Relaxed structures from a DFT study of interstitial C in SiC (F-43m)

They can include metastable forms and reference structures, such as a clean host or a free molecule. Learned potentials proposed many of the starting structures, and made any amorphous part.

The perfect supercell (256 C and 256 Si atoms), relaxed in r2SCAN:
512
Lattice="0 17.4268 0 -17.4268 0 0 0 0 17.4268" pbc="T T T"
Si -13.07 0 0
Si -8.714 0 0
Si -4.357 0 0
Si 0 0 0
Si -15.249 2.179 0
Si -10.892 2.179 0
Si -6.535 2.179 0
Si -2.179 2.179 0
Si -13.07 4.357 0
Si -8.714 4.357 0
Si -4.357 4.357 0
Si 0 4.357 0
Si -15.249 6.535 0
Si -10.892 6.535 0
Si -6.535 6.535 0
Si -2.179 6.535 0
Si -13.07 8.714 0
Si -8.714 8.714 0
Si -4.357 8.714 0
Si 0 8.714 0
Si -15.249 10.892 0
Si -10.892 10.892 0
Si -6.535 10.892 0
Si -2.179 10.892 0
Si -13.07 13.07 0
Si -8.714 13.07 0
Si -4.357 13.07 0
Si 0 13.07 0
Si -15.249 15.249 0
Si -10.892 15.249 0
Si -6.535 15.249 0
Si -2.179 15.249 0
C -16.338 1.089 1.089
C -11.981 1.089 1.089
C -7.625 1.089 1.089
C -3.268 1.089 1.089
C -14.16 3.268 1.089
C -9.803 3.268 1.089
C -5.446 3.268 1.089
C -1.09 3.268 1.089
C -16.338 5.446 1.089
C -11.981 5.446 1.089
C -7.625 5.446 1.089
C -3.268 5.446 1.089
C -14.16 7.624 1.089
C -9.803 7.624 1.089
C -5.446 7.624 1.089
C -1.09 7.624 1.089
C -16.338 9.803 1.089
C -11.981 9.803 1.089
C -7.625 9.803 1.089
C -3.268 9.803 1.089
C -14.16 11.981 1.089
C -9.803 11.981 1.089
C -5.446 11.981 1.089
C -1.09 11.981 1.089
C -16.338 14.159 1.089
C -11.981 14.16 1.089
C -7.625 14.16 1.089
C -3.268 14.16 1.089
C -14.16 16.338 1.089
C -9.803 16.338 1.089
C -5.446 16.338 1.089
C -1.09 16.338 1.089
Si -15.249 0 2.178
Si -10.892 0 2.178
Si -6.535 0 2.178
Si -2.179 0 2.178
Si -13.07 2.179 2.178
Si -8.714 2.179 2.178
Si -4.357 2.179 2.178
Si 0 2.179 2.178
Si -15.249 4.357 2.178
Si -10.892 4.357 2.178
Si -6.535 4.357 2.178
Si -2.179 4.357 2.178
Si -13.07 6.535 2.178
Si -8.714 6.535 2.178
Si -4.357 6.535 2.178
Si 0 6.535 2.178
Si -15.249 8.714 2.178
Si -10.892 8.714 2.178
Si -6.535 8.714 2.178
Si -2.179 8.714 2.178
Si -13.07 10.892 2.178
Si -8.714 10.892 2.178
Si -4.357 10.892 2.178
Si 0 10.892 2.178
Si -15.249 13.07 2.178
Si -10.892 13.07 2.178
Si -6.535 13.07 2.178
Si -2.179 13.07 2.178
Si -13.07 15.249 2.178
Si -8.714 15.249 2.178
Si -4.357 15.249 2.178
Si 0 15.249 2.178
C -14.16 1.089 3.267
C -9.803 1.089 3.267
C -5.446 1.089 3.267
C -1.09 1.089 3.267
C -16.338 3.268 3.267
C -11.981 3.268 3.267
C -7.625 3.268 3.267
C -3.268 3.268 3.267
C -14.16 5.446 3.267
C -9.803 5.446 3.267
C -5.446 5.446 3.267
C -1.09 5.446 3.267
C -16.338 7.624 3.267
C -11.981 7.624 3.267
C -7.625 7.624 3.267
C -3.268 7.624 3.267
C -14.16 9.803 3.267
C -9.803 9.803 3.267
C -5.446 9.803 3.267
C -1.09 9.803 3.267
C -16.338 11.981 3.267
C -11.981 11.981 3.267
C -7.625 11.981 3.267
C -3.268 11.981 3.267
C -14.16 14.159 3.267
C -9.803 14.16 3.267
C -5.446 14.16 3.267
C -1.089 14.16 3.267
C -16.338 16.338 3.267
C -11.981 16.338 3.267
C -7.625 16.338 3.267
C -3.268 16.338 3.267
Si -13.07 0 4.357
Si -8.714 0 4.357
Si -4.357 0 4.357
Si 0 0 4.357
Si -15.249 2.179 4.357
Si -10.892 2.179 4.357
Si -6.535 2.179 4.357
Si -2.179 2.179 4.357
Si -13.07 4.357 4.357
Si -8.714 4.357 4.357
Si -4.357 4.357 4.357
Si 0 4.357 4.357
Si -15.249 6.535 4.357
Si -10.892 6.535 4.357
Si -6.535 6.535 4.357
Si -2.179 6.535 4.357
Si -13.07 8.714 4.357
Si -8.714 8.714 4.357
Si -4.357 8.714 4.357
Si 0 8.714 4.357
Si -15.249 10.892 4.357
Si -10.892 10.892 4.357
Si -6.535 10.892 4.357
Si -2.179 10.892 4.357
Si -13.07 13.07 4.357
Si -8.714 13.07 4.357
Si -4.357 13.07 4.357
Si 0 13.07 4.357
Si -15.249 15.249 4.357
Si -10.892 15.249 4.357
Si -6.535 15.249 4.357
Si -2.179 15.249 4.357
C -16.338 1.089 5.446
C -11.981 1.089 5.446
C -7.625 1.089 5.446
C -3.268 1.089 5.446
C -14.16 3.268 5.446
C -9.803 3.268 5.446
C -5.446 3.268 5.446
C -1.089 3.268 5.446
C -16.338 5.446 5.446
C -11.981 5.446 5.446
C -7.625 5.446 5.446
C -3.268 5.446 5.446
C -14.16 7.624 5.446
C -9.803 7.624 5.446
C -5.446 7.624 5.446
C -1.09 7.624 5.446
C -16.338 9.803 5.446
C -11.981 9.803 5.446
C -7.625 9.803 5.446
C -3.268 9.803 5.446
C -14.16 11.981 5.446
C -9.803 11.981 5.446
C -5.446 11.981 5.446
C -1.089 11.981 5.446
C -16.338 14.159 5.446
C -11.981 14.16 5.446
C -7.625 14.16 5.446
C -3.268 14.16 5.446
C -14.16 16.338 5.446
C -9.803 16.338 5.446
C -5.446 16.338 5.446
C -1.089 16.338 5.446
Si -15.249 0 6.535
Si -10.892 0 6.535
Si -6.535 0 6.535
Si -2.179 0 6.535
Si -13.07 2.179 6.535
Si -8.714 2.179 6.535
Si -4.357 2.179 6.535
Si 0 2.179 6.535
Si -15.249 4.357 6.535
Si -10.892 4.357 6.535
Si -6.535 4.357 6.535
Si -2.179 4.357 6.535
Si -13.07 6.535 6.535
Si -8.714 6.535 6.535
Si -4.357 6.535 6.535
Si 0 6.535 6.535
Si -15.249 8.714 6.535
Si -10.892 8.714 6.535
Si -6.535 8.714 6.535
Si -2.179 8.714 6.535
Si -13.07 10.892 6.535
Si -8.714 10.892 6.535
Si -4.357 10.892 6.535
Si 0 10.892 6.535
Si -15.249 13.07 6.535
Si -10.892 13.07 6.535
Si -6.535 13.07 6.535
Si -2.179 13.07 6.535
Si -13.07 15.249 6.535
Si -8.714 15.249 6.535
Si -4.357 15.249 6.535
Si 0 15.249 6.535
C -14.16 1.089 7.624
C -9.803 1.089 7.624
C -5.446 1.089 7.624
C -1.089 1.089 7.624
C -16.338 3.268 7.624
C -11.981 3.268 7.624
C -7.625 3.268 7.624
C -3.268 3.268 7.624
C -14.16 5.446 7.624
C -9.803 5.446 7.624
C -5.446 5.446 7.624
C -1.089 5.446 7.624
C -16.338 7.624 7.624
C -11.981 7.624 7.624
C -7.625 7.624 7.624
C -3.268 7.624 7.624
C -14.16 9.803 7.624
C -9.803 9.803 7.624
C -5.446 9.803 7.624
C -1.089 9.803 7.624
C -16.338 11.981 7.624
C -11.981 11.981 7.624
C -7.625 11.981 7.624
C -3.268 11.981 7.624
C -14.16 14.159 7.624
C -9.803 14.16 7.624
C -5.446 14.16 7.624
C -1.089 14.159 7.624
C -16.338 16.338 7.624
C -11.981 16.338 7.624
C -7.625 16.338 7.624
C -3.268 16.338 7.624
Si -13.07 0 8.713
Si -8.714 0 8.713
Si -4.357 0 8.713
Si 0 0 8.713
Si -15.249 2.179 8.713
Si -10.892 2.179 8.713
Si -6.535 2.179 8.713
Si -2.179 2.179 8.713
Si -13.07 4.357 8.713
Si -8.714 4.357 8.713
Si -4.357 4.357 8.713
Si 0 4.357 8.713
Si -15.249 6.535 8.713
Si -10.892 6.535 8.713
Si -6.535 6.535 8.713
Si -2.179 6.535 8.713
Si -13.07 8.714 8.713
Si -8.714 8.714 8.713
Si -4.357 8.714 8.713
Si 0 8.714 8.713
Si -15.249 10.892 8.713
Si -10.892 10.892 8.713
Si -6.535 10.892 8.713
Si -2.179 10.892 8.713
Si -13.07 13.07 8.713
Si -8.714 13.07 8.713
Si -4.357 13.07 8.713
Si 0 13.07 8.713
Si -15.249 15.249 8.713
Si -10.892 15.249 8.713
Si -6.535 15.249 8.713
Si -2.179 15.249 8.713
C -16.338 1.089 9.802
C -11.981 1.089 9.802
C -7.625 1.089 9.802
C -3.268 1.089 9.802
C -14.16 3.268 9.802
C -9.803 3.268 9.802
C -5.446 3.268 9.802
C -1.089 3.268 9.802
C -16.338 5.446 9.802
C -11.981 5.446 9.802
C -7.625 5.446 9.802
C -3.268 5.446 9.802
C -14.16 7.624 9.802
C -9.803 7.624 9.802
C -5.446 7.624 9.802
C -1.089 7.624 9.802
C -16.338 9.803 9.802
C -11.981 9.803 9.802
C -7.625 9.803 9.802
C -3.268 9.803 9.802
C -14.16 11.981 9.802
C -9.803 11.981 9.802
C -5.446 11.981 9.802
C -1.089 11.981 9.802
C -16.338 14.159 9.802
C -11.981 14.16 9.802
C -7.625 14.16 9.802
C -3.268 14.16 9.802
C -14.16 16.338 9.802
C -9.803 16.338 9.802
C -5.446 16.338 9.802
C -1.089 16.338 9.802
Si -15.249 0 10.892
Si -10.892 0 10.892
Si -6.535 0 10.892
Si -2.179 0 10.892
Si -13.07 2.179 10.892
Si -8.714 2.179 10.892
Si -4.357 2.179 10.892
Si 0 2.179 10.892
Si -15.249 4.357 10.892
Si -10.892 4.357 10.892
Si -6.535 4.357 10.892
Si -2.179 4.357 10.892
Si -13.07 6.535 10.892
Si -8.714 6.535 10.892
Si -4.357 6.535 10.892
Si 0 6.535 10.892
Si -15.249 8.714 10.892
Si -10.892 8.714 10.892
Si -6.535 8.714 10.892
Si -2.179 8.714 10.892
Si -13.07 10.892 10.892
Si -8.714 10.892 10.892
Si -4.357 10.892 10.892
Si 0 10.892 10.892
Si -15.249 13.07 10.892
Si -10.892 13.07 10.892
Si -6.535 13.07 10.892
Si -2.179 13.07 10.892
Si -13.07 15.249 10.892
Si -8.714 15.249 10.892
Si -4.357 15.249 10.892
Si 0 15.249 10.892
C -14.16 1.089 11.981
C -9.803 1.089 11.981
C -5.446 1.089 11.981
C -1.089 1.089 11.981
C -16.338 3.268 11.981
C -11.981 3.268 11.981
C -7.625 3.268 11.981
C -3.268 3.268 11.981
C -14.16 5.446 11.981
C -9.803 5.446 11.981
C -5.446 5.446 11.981
C -1.089 5.446 11.981
C -16.338 7.624 11.981
C -11.981 7.624 11.981
C -7.625 7.624 11.981
C -3.268 7.624 11.981
C -14.16 9.803 11.981
C -9.803 9.803 11.981
C -5.446 9.803 11.981
C -1.089 9.803 11.981
C -16.338 11.981 11.981
C -11.981 11.981 11.981
C -7.625 11.981 11.981
C -3.268 11.981 11.981
C -14.16 14.159 11.981
C -9.803 14.16 11.981
C -5.446 14.16 11.981
C -1.089 14.159 11.981
C -16.338 16.338 11.981
C -11.981 16.338 11.981
C -7.625 16.338 11.981
C -3.268 16.338 11.981
Si -13.07 0 13.07
Si -8.714 0 13.07
Si -4.357 0 13.07
Si 0 0 13.07
Si -15.249 2.179 13.07
Si -10.892 2.179 13.07
Si -6.535 2.179 13.07
Si -2.179 2.179 13.07
Si -13.07 4.357 13.07
Si -8.714 4.357 13.07
Si -4.357 4.357 13.07
Si 0 4.357 13.07
Si -15.249 6.535 13.07
Si -10.892 6.535 13.07
Si -6.535 6.535 13.07
Si -2.179 6.535 13.07
Si -13.07 8.714 13.07
Si -8.714 8.714 13.07
Si -4.357 8.714 13.07
Si 0 8.714 13.07
Si -15.249 10.892 13.07
Si -10.892 10.892 13.07
Si -6.535 10.892 13.07
Si -2.179 10.892 13.07
Si -13.07 13.07 13.07
Si -8.714 13.07 13.07
Si -4.357 13.07 13.07
Si 0 13.07 13.07
Si -15.249 15.249 13.07
Si -10.892 15.249 13.07
Si -6.535 15.249 13.07
Si -2.179 15.249 13.07
C -16.338 1.089 14.159
C -11.981 1.089 14.159
C -7.625 1.089 14.159
C -3.268 1.089 14.159
C -14.16 3.268 14.159
C -9.803 3.268 14.159
C -5.446 3.268 14.159
C -1.09 3.268 14.159
C -16.338 5.446 14.159
C -11.981 5.446 14.159
C -7.625 5.446 14.159
C -3.268 5.446 14.159
C -14.16 7.624 14.159
C -9.803 7.624 14.159
C -5.446 7.624 14.159
C -1.09 7.624 14.159
C -16.338 9.803 14.159
C -11.981 9.803 14.159
C -7.625 9.803 14.159
C -3.268 9.803 14.159
C -14.16 11.981 14.159
C -9.803 11.981 14.159
C -5.446 11.981 14.159
C -1.089 11.981 14.159
C -16.338 14.16 14.159
C -11.981 14.16 14.159
C -7.625 14.16 14.159
C -3.268 14.16 14.159
C -14.16 16.338 14.159
C -9.803 16.338 14.159
C -5.446 16.338 14.159
C -1.089 16.338 14.159
Si -15.249 0 15.248
Si -10.892 0 15.248
Si -6.535 0 15.248
Si -2.179 0 15.248
Si -13.07 2.179 15.248
Si -8.714 2.179 15.248
Si -4.357 2.179 15.248
Si 0 2.179 15.248
Si -15.249 4.357 15.248
Si -10.892 4.357 15.248
Si -6.535 4.357 15.248
Si -2.179 4.357 15.248
Si -13.07 6.535 15.248
Si -8.714 6.535 15.248
Si -4.357 6.535 15.248
Si 0 6.535 15.248
Si -15.249 8.714 15.248
Si -10.892 8.714 15.248
Si -6.535 8.714 15.248
Si -2.179 8.714 15.248
Si -13.07 10.892 15.248
Si -8.714 10.892 15.248
Si -4.357 10.892 15.248
Si 0 10.892 15.248
Si -15.249 13.07 15.248
Si -10.892 13.07 15.248
Si -6.535 13.07 15.248
Si -2.179 13.07 15.248
Si -13.07 15.249 15.248
Si -8.714 15.249 15.248
Si -4.357 15.249 15.248
Si 0 15.249 15.248
C -14.16 1.089 16.338
C -9.803 1.089 16.338
C -5.446 1.089 16.338
C -1.09 1.089 16.338
C -16.338 3.268 16.338
C -11.981 3.268 16.338
C -7.625 3.268 16.338
C -3.268 3.268 16.338
C -14.16 5.446 16.338
C -9.803 5.446 16.338
C -5.446 5.446 16.338
C -1.09 5.446 16.338
C -16.338 7.624 16.338
C -11.981 7.624 16.338
C -7.625 7.624 16.338
C -3.268 7.624 16.338
C -14.16 9.803 16.338
C -9.803 9.803 16.338
C -5.446 9.803 16.338
C -1.09 9.803 16.338
C -16.338 11.981 16.338
C -11.981 11.981 16.338
C -7.625 11.981 16.338
C -3.268 11.981 16.338
C -14.16 14.16 16.338
C -9.803 14.16 16.338
C -5.446 14.16 16.338
C -1.09 14.16 16.338
C -16.338 16.338 16.338
C -11.981 16.338 16.338
C -7.625 16.338 16.338
C -3.268 16.338 16.338
